Relaxed structures: Pm-3m RuAl(100) on P63/mmc InGaO3(11-20)

8 cells of RuAl(100) on 1 of InGaO3(11-20), with [010] along [1-100]; the film is strained by +0.9% and −3.4% in the plane and +1.5% along its normal. The learned potential PET-MAD placed the film on the substrate, for up to three pairs of terminations. DFT then relaxed up to 6 Å on each side of the interface, with the rest of the substrate held and the rest of the film rigid, and the same atoms of each slab alone.

The strained slab of Pm-3m RuAl(100) alone (32 Al and 32 Ru atoms), relaxed in r2SCAN+rVV10:
64
Lattice="5.753 0 0 0 12.0271 0 0 0 24" pbc="T T F"
Ru 2.659 1.289 6.862
Ru 0.142 1.732 6.862
Ru 5.535 4.296 6.862
Ru 3.019 4.739 6.862
Ru 2.659 7.302 6.862
Ru 0.142 7.746 6.862
Ru 5.535 10.309 6.862
Ru 3.019 10.752 6.862
Al 4.361 0.091 8.35
Al 4.193 2.93 8.35
Al 1.316 5.937 8.35
Al 4.361 6.105 8.35
Al 4.193 8.944 8.35
Al 1.316 11.951 8.35
Al 1.485 3.098 8.35
Al 1.485 9.111 8.35
Ru 2.813 1.482 9.81
Ru 5.741 1.539 9.809
Ru 2.864 4.546 9.809
Ru 5.69 4.489 9.81
Ru 2.813 7.496 9.809
Ru 5.741 7.553 9.809
Ru 5.69 10.503 9.81
Ru 2.864 10.56 9.809
Al 4.29 0.023 11.32
Al 1.413 3.029 11.32
Al 4.264 2.999 11.32
Al 1.388 6.006 11.32
Al 4.29 6.036 11.32
Al 1.413 9.043 11.32
Al 4.264 9.012 11.32
Al 1.388 12.019 11.32
Ru 2.839 1.511 12.808
Ru 5.715 1.511 12.808
Ru 2.839 4.518 12.808
Ru 5.715 4.518 12.808
Ru 2.839 7.524 12.808
Ru 5.715 7.524 12.808
Ru 2.839 10.531 12.808
Ru 5.715 10.531 12.808
Al 1.401 0.007 14.279
Al 4.278 0.007 14.279
Al 1.401 3.014 14.279
Al 4.278 3.014 14.279
Al 1.401 6.021 14.279
Al 4.278 6.021 14.279
Al 1.401 9.028 14.279
Al 4.278 9.028 14.279
Ru 2.839 1.509 15.833
Ru 5.716 1.509 15.833
Ru 2.839 4.516 15.833
Ru 5.716 4.516 15.833
Ru 2.839 7.523 15.833
Ru 5.716 7.523 15.833
Ru 2.839 10.53 15.833
Ru 5.716 10.53 15.833
Al 1.401 0.009 17.134
Al 4.278 0.009 17.134
Al 1.401 3.016 17.134
Al 4.278 3.016 17.134
Al 1.401 6.022 17.134
Al 4.278 6.022 17.134
Al 1.401 9.029 17.134
Al 4.278 9.029 17.134

The interface (32 Al, 22 Ga, 22 In, 66 O and 32 Ru atoms), relaxed in r2SCAN+rVV10:
174
Lattice="5.753 0 0 0 12.0271 0 0 0 43.2" pbc="T T F"
O 3.847 4.84 7.045
O 1.907 10.853 7.049
O 4.141 1.071 7.094
O 1.613 7.084 7.094
O 0.245 3.335 7.152
O 5.511 9.346 7.151
In 5.726 11.667 7.25
Ga 4.187 2.96 7.326
In 0.028 5.654 7.25
Ga 1.568 8.974 7.326
In 2.872 0.064 8.67
O 0.965 1.006 8.69
In 2.881 6.08 8.668
O 4.788 7.021 8.689
O 2.98 2.9 8.794
Ga 1.085 2.981 8.781
O 2.774 8.911 8.794
Ga 4.669 8.995 8.78
O 1.109 4.961 8.955
O 4.646 10.973 8.954
O 0.05 2.939 10.415
O 3.876 4.973 10.41
O 5.703 8.95 10.415
O 1.877 10.986 10.41
In 5.741 0.053 10.461
O 3.823 1.057 10.465
Ga 3.882 3.018 10.476
In 0.012 6.068 10.46
O 1.93 7.071 10.464
Ga 1.872 9.032 10.476
In 2.877 0 12.098
O 0.959 1.052 12.098
Ga 0.959 3.007 12.098
O 2.877 3.007 12.098
O 0.959 4.962 12.098
In 2.877 6.014 12.098
O 4.794 7.065 12.098
O 2.877 9.02 12.098
Ga 4.794 9.02 12.098
O 4.794 10.976 12.098
In 0 0 13.758
O 3.835 1.052 13.758
O 0 3.007 13.758
Ga 3.835 3.007 13.758
O 3.835 4.962 13.758
In 0 6.014 13.758
O 1.918 7.065 13.758
O 0 9.02 13.758
Ga 1.918 9.02 13.758
O 1.918 10.976 13.758
In 2.877 0 15.419
O 0.959 1.052 15.419
Ga 0.959 3.007 15.419
O 2.877 3.007 15.419
O 0.959 4.962 15.419
In 2.877 6.014 15.419
O 4.794 7.065 15.419
O 2.877 9.02 15.419
Ga 4.794 9.02 15.419
O 4.794 10.976 15.419
In 0 0 17.08
O 3.835 1.052 17.08
O 0 3.007 17.08
Ga 3.835 3.007 17.08
O 3.835 4.962 17.08
In 0 6.014 17.08
O 1.918 7.065 17.08
O 0 9.02 17.08
Ga 1.918 9.02 17.08
O 1.918 10.976 17.08
In 2.877 0 18.741
O 0.959 1.052 18.741
Ga 0.959 3.007 18.741
O 2.877 3.007 18.741
O 0.959 4.962 18.741
In 2.877 6.014 18.741
O 4.794 7.065 18.741
O 2.877 9.02 18.741
Ga 4.794 9.02 18.741
O 4.794 10.976 18.741
In 0.02 0.011 20.393
O 0.008 2.984 20.393
Ga 3.849 2.99 20.354
O 3.856 4.955 20.361
In 5.732 6.024 20.393
Ga 1.903 9.003 20.354
O 5.744 8.997 20.394
O 1.895 10.969 20.359
O 3.843 1.034 20.474
O 1.908 7.047 20.474
O 2.818 3.201 21.922
O 2.933 9.215 21.924
O 1.152 0.995 22.008
O 4.598 7.008 22.008
Ga 0.925 2.997 22.059
O 0.861 5.015 22.126
In 2.828 5.837 22.083
Ga 4.826 9.011 22.06
O 4.889 11.028 22.126
In 2.923 11.849 22.083
O 5.476 2.644 23.452
O 0.272 8.658 23.457
Ga 3.717 3.146 23.574
Ga 2.032 9.16 23.575
In 0.101 0.289 23.733
In 5.65 6.301 23.733
O 3.275 4.895 24.063
O 2.474 10.909 24.063
O 2.859 1.734 24.291
O 2.887 7.746 24.29
Al 2.925 5.051 25.898
Al 2.821 11.065 25.898
Al 2.841 1.97 26.041
Al 2.905 7.982 26.04
Al 0.042 5.12 26.149
Al 5.704 11.134 26.149
Al 5.747 2.043 26.223
Al 5.752 8.057 26.221
Ru 1.471 3.576 27.428
Ru 4.295 3.569 27.418
Ru 1.45 9.582 27.417
Ru 4.275 9.589 27.427
Ru 1.453 0.536 27.526
Ru 4.253 0.54 27.533
Ru 4.293 6.549 27.525
Ru 1.492 6.554 27.533
Al 2.869 2.088 29.028
Al 5.746 2.074 29.004
Al 0.003 5.04 29.005
Al 2.882 5.028 29.036
Al 2.876 8.102 29.027
Al 5.752 8.088 29.003
Al 2.864 11.041 29.036
Al 5.742 11.053 29.005
Ru 1.429 0.552 30.53
Ru 4.312 0.552 30.531
Ru 1.428 3.557 30.535
Ru 4.319 3.557 30.536
Ru 1.433 6.566 30.531
Ru 4.316 6.566 30.53
Ru 1.427 9.57 30.535
Ru 4.317 9.57 30.535
Al 2.873 2.055 32.008
Al 5.749 2.055 32.008
Al 2.873 5.061 32.008
Al 5.749 5.061 32.008
Al 2.873 8.068 32.008
Al 5.749 8.068 32.008
Al 2.873 11.075 32.008
Al 5.749 11.075 32.008
Ru 1.435 0.551 33.512
Ru 4.312 0.551 33.512
Ru 1.435 3.558 33.512
Ru 4.312 3.558 33.512
Ru 1.435 6.565 33.512
Ru 4.312 6.565 33.512
Ru 1.435 9.572 33.512
Ru 4.312 9.572 33.512
Al 2.874 2.055 34.998
Al 5.751 2.055 34.998
Al 2.874 5.062 34.998
Al 5.751 5.062 34.998
Al 2.874 8.069 34.998
Al 5.751 8.069 34.998
Al 2.874 11.076 34.998
Al 5.751 11.076 34.998
Ru 1.436 0.552 36.423
Ru 4.313 0.552 36.423
Ru 1.436 3.559 36.423
Ru 4.313 3.559 36.423
Ru 1.436 6.566 36.423
Ru 4.313 6.566 36.423
Ru 1.436 9.572 36.423
Ru 4.313 9.572 36.423

The strained slab of Pm-3m RuAl(100) alone (32 Al and 32 Ru atoms), relaxed in r2SCAN+rVV10:
64
Lattice="5.753 0 0 0 12.0271 0 0 0 24" pbc="T T F"
Al 2.863 2.039 6.893
Al 5.74 2.039 6.893
Al 2.863 5.045 6.893
Al 5.74 5.045 6.893
Al 2.863 8.052 6.893
Al 5.74 8.052 6.893
Al 2.863 11.059 6.893
Al 5.74 11.059 6.893
Ru 1.425 0.535 8.153
Ru 4.301 0.535 8.153
Ru 1.425 3.542 8.153
Ru 4.301 3.542 8.153
Ru 1.425 6.549 8.153
Ru 4.301 6.549 8.153
Ru 1.425 9.555 8.153
Ru 4.301 9.555 8.153
Al 2.863 2.039 9.72
Al 5.74 2.039 9.72
Al 2.863 5.045 9.72
Al 5.74 5.045 9.72
Al 2.863 8.052 9.72
Al 5.74 8.052 9.72
Al 2.863 11.059 9.72
Al 5.74 11.059 9.72
Ru 1.425 0.535 11.215
Ru 4.301 0.535 11.215
Ru 1.425 3.542 11.215
Ru 4.301 3.542 11.215
Ru 1.425 6.549 11.215
Ru 4.301 6.549 11.215
Ru 1.425 9.556 11.215
Ru 4.301 9.556 11.215
Al 2.863 2.038 12.701
Al 5.739 2.038 12.701
Al 2.863 5.045 12.701
Al 5.739 5.045 12.701
Al 2.863 8.052 12.701
Al 5.739 8.052 12.701
Al 2.863 11.059 12.701
Al 5.739 11.059 12.701
Ru 1.426 0.535 14.204
Ru 4.302 0.535 14.204
Ru 1.426 3.542 14.204
Ru 4.302 3.542 14.204
Ru 1.426 6.549 14.204
Ru 4.302 6.549 14.204
Ru 1.426 9.556 14.204
Ru 4.302 9.556 14.204
Al 2.864 2.039 15.69
Al 5.741 2.039 15.69
Al 2.864 5.046 15.69
Al 5.741 5.046 15.69
Al 2.864 8.053 15.69
Al 5.741 8.053 15.69
Al 2.864 11.059 15.69
Al 5.741 11.059 15.69
Ru 1.427 0.536 17.116
Ru 4.303 0.536 17.116
Ru 1.427 3.543 17.116
Ru 4.303 3.543 17.116
Ru 1.427 6.549 17.116
Ru 4.303 6.549 17.116
Ru 1.427 9.556 17.116
Ru 4.303 9.556 17.116
